Computed properties of Y3TlZnAsP3 (R3m)

This crystal was built from Y3TlZnP4 (P-43m; itself a randomly generated crystal) by replacing 25% of the P by As in an ordered pattern.

How was it computed?
GPAW relaxed the cell in PBE, with GPAW's PBE PAW data sets, plane waves to 550 eV, Gaussian smearing of 0.02 eV. That geometry also served for the hybrid HSE06@PBE (GPAW). A copy was also relaxed with the machine-learned potential PET-OMat-S.

Computing times, on virtual CPUs of a shared server
Method | k-points | One run
PBE (GPAW) | 4×4×4 | 1.8 min on 2 CPUs
HSE06@PBE (GPAW) | 2×2×2 | 70 s on 2 CPUs
PET-OMat-S | n/a | under 1 s on 1 CPU
One run is the wall time to compute the 9-atom cell from scratch, at fixed geometry with those k-points, plus any analysis of its bands, orbitals and charges, which differs between methods.

Spin-orbit coupling is left out of the properties listed below, though the crystal holds Tl. The formation energy's elemental references include orthorhombic P.

Where are the atoms?
The crystal is trigonal (R3m). Its primitive cell in JSON:
{"lattice_angstrom": [[3.7635, -2.734, -4.5673], [3.7635, 5.3223, 0.0841], [3.8321, -2.6369, 4.5673]], "species": ["As", "P", "P", "P", "Zn", "Y", "Y", "Y", "Tl"], "fractional": [[0.2327, 0.2327, 0.7673], [0.7756, 0.2128, 0.2244], [0.2128, 0.7756, 0.2244], [0.7756, 0.7756, 0.7872], [0.9965, 0.9965, 0.0035], [0.4999, 0.9965, 0.0035], [0.9965, 0.9965, 0.5001], [0.9965, 0.4999, 0.0035], [0.5139, 0.5139, 0.4861]]}

What does the calculation predict?
Property | Method and value
Band gap (eV) | PBE gives 0.97, HSE06@PBE gives 1.39
Formation energy (eV/atom) | PBE gives −0.819, PET-OMat-S gives −0.806
Volume per atom (Å³) | PBE gives 30.77, PET-OMat-S gives 31.01
Bulk modulus (GPa) | PET-OMat-S gives 40

In PBE the gap is indirect; the conduction edge is mainly Y d.

What is known of its stability?
At 0 K, PET-OMat-S finds no imaginary vibration in a supercell of 72 atoms.